Relaxed surfaces of Pd3Pt2Be4 (I4/mmm)

Miller indices refer to the conventional cell with roughly a = 2.8 Å, c = 27.0 Å. A slab's termination, or an adsorbate's site, needn't be the most stable one. Unless it was free, the lattice is the bulk crystal's, which may come from another functional.

A (001) slab (4 Be, 3 Pd and 2 Pt atoms), relaxed in RPBE:
9
Lattice="2.8272 0 0 0 2.8272 0 0 0 25.7057" pbc="T T F"
Pt 0 0 7.1
Be 1.414 1.414 8.321
Pd 0 0 9.992
Be 1.414 1.414 11.379
Pd 0 0 12.853
Be 1.414 1.414 14.326
Pd 0 0 15.713
Be 1.414 1.414 17.385
Pt 0 0 18.605

A (001) slab with H added as an adsorbate (16 Be, 1 H, 12 Pd and 8 Pt atoms), relaxed in RPBE with the first 24 atoms held:
37
Lattice="5.6543 0 0 0 5.6543 0 0 0 25.7057" pbc="T T F"
Pt 0 0 5.85
Pt 2.827 0 5.85
Pt 0 2.827 5.85
Pt 2.827 2.827 5.85
Be 1.414 1.414 7.071
Be 4.241 1.414 7.071
Be 1.414 4.241 7.071
Be 4.241 4.241 7.071
Pd 0 0 8.742
Pd 2.827 0 8.742
Pd 0 2.827 8.742
Pd 2.827 2.827 8.742
Be 1.414 1.414 10.129
Be 4.241 1.414 10.129
Be 1.414 4.241 10.129
Be 4.241 4.241 10.129
Pd 0 0 11.603
Pd 2.827 0 11.603
Pd 0 2.827 11.603
Pd 2.827 2.827 11.603
Be 1.414 1.414 13.076
Be 4.241 1.414 13.076
Be 1.414 4.241 13.076
Be 4.241 4.241 13.076
Pd 2.827 0 14.46
Pd 0 2.828 14.47
Pd 2.827 2.827 14.46
Pd 0 5.653 14.47
Be 1.464 1.414 16.114
Be 4.19 1.414 16.114
Be 1.41 4.241 16.114
Be 4.244 4.241 16.114
Pt 2.827 2.83 17.349
Pt 2.827 5.652 17.349
Pt 0 0.017 17.379
Pt 0 2.811 17.379
H 0 4.241 18.428

A (001) slab with H added as an adsorbate (16 Be, 1 H, 12 Pd and 8 Pt atoms), relaxed in RPBE with the first 24 atoms held:
37
Lattice="5.6543 0 0 0 5.6543 0 0 0 25.7057" pbc="T T F"
Pt 0 0 5.85
Pt 2.827 0 5.85
Pt 0 2.827 5.85
Pt 2.827 2.827 5.85
Be 1.414 1.414 7.071
Be 4.241 1.414 7.071
Be 1.414 4.241 7.071
Be 4.241 4.241 7.071
Pd 0 0 8.742
Pd 2.827 0 8.742
Pd 0 2.827 8.742
Pd 2.827 2.827 8.742
Be 1.414 1.414 10.129
Be 4.241 1.414 10.129
Be 1.414 4.241 10.129
Be 4.241 4.241 10.129
Pd 0 0 11.603
Pd 2.827 0 11.603
Pd 0 2.827 11.603
Pd 2.827 2.827 11.603
Be 1.414 1.414 13.076
Be 4.241 1.414 13.076
Be 1.414 4.241 13.076
Be 4.241 4.241 13.076
Pd 2.827 2.827 14.449
Pd 0 0 14.463
Pd 2.827 0 14.463
Pd 0 2.827 14.463
Be 1.423 1.423 16.102
Be 4.232 1.423 16.102
Be 1.423 4.232 16.102
Be 4.232 4.232 16.102
Pt 0 0 17.315
Pt 2.827 0 17.328
Pt 0 2.827 17.328
Pt 2.827 2.827 17.326
H 0 0 18.911

A (001) slab with S added as an adsorbate (16 Be, 12 Pd, 8 Pt and 1 S atoms), relaxed in RPBE with the first 24 atoms held:
37
Lattice="5.6543 0 0 0 5.6543 0 0 0 25.7057" pbc="T T F"
Pt 0 0 5.85
Pt 2.827 0 5.85
Pt 0 2.827 5.85
Pt 2.827 2.827 5.85
Be 1.414 1.414 7.071
Be 4.241 1.414 7.071
Be 1.414 4.241 7.071
Be 4.241 4.241 7.071
Pd 0 0 8.742
Pd 2.827 0 8.742
Pd 0 2.827 8.742
Pd 2.827 2.827 8.742
Be 1.414 1.414 10.129
Be 4.241 1.414 10.129
Be 1.414 4.241 10.129
Be 4.241 4.241 10.129
Pd 0 0 11.603
Pd 2.827 0 11.603
Pd 0 2.827 11.603
Pd 2.827 2.827 11.603
Be 1.414 1.414 13.076
Be 4.241 1.414 13.076
Be 1.414 4.241 13.076
Be 4.241 4.241 13.076
Pd 0.003 0.003 14.471
Pd 2.825 0.003 14.471
Pd 0.003 2.825 14.471
Pd 2.824 2.824 14.471
Be 4.241 4.241 15.987
Be 1.414 1.414 16.093
Be 4.241 1.414 16.118
Be 1.414 4.241 16.118
Pt 2.838 2.838 17.372
Pt 5.644 2.838 17.372
Pt 2.838 5.644 17.372
Pt 5.644 5.644 17.372
S 4.241 4.241 18.869

A (001) slab with S added as an adsorbate (16 Be, 12 Pd, 8 Pt and 1 S atoms), relaxed in RPBE with the first 24 atoms held:
37
Lattice="5.6543 0 0 0 5.6543 0 0 0 25.7057" pbc="T T F"
Pt 0 0 5.85
Pt 2.827 0 5.85
Pt 0 2.827 5.85
Pt 2.827 2.827 5.85
Be 1.414 1.414 7.071
Be 4.241 1.414 7.071
Be 1.414 4.241 7.071
Be 4.241 4.241 7.071
Pd 0 0 8.742
Pd 2.827 0 8.742
Pd 0 2.827 8.742
Pd 2.827 2.827 8.742
Be 1.414 1.414 10.129
Be 4.241 1.414 10.129
Be 1.414 4.241 10.129
Be 4.241 4.241 10.129
Pd 0 0 11.603
Pd 2.827 0 11.603
Pd 0 2.827 11.603
Pd 2.827 2.827 11.603
Be 1.414 1.414 13.076
Be 4.241 1.414 13.076
Be 1.414 4.241 13.076
Be 4.241 4.241 13.076
Pd 2.827 2.828 14.447
Pd 2.827 5.654 14.447
Pd 0 0.011 14.483
Pd 0 2.816 14.483
Be 1.397 4.241 16.049
Be 4.257 4.241 16.049
Be 1.443 1.414 16.095
Be 4.211 1.414 16.095
Pt 2.827 2.835 17.3
Pt 2.827 5.646 17.3
Pt 0 0.003 17.372
Pt 0 2.824 17.372
S 0 4.241 19.215
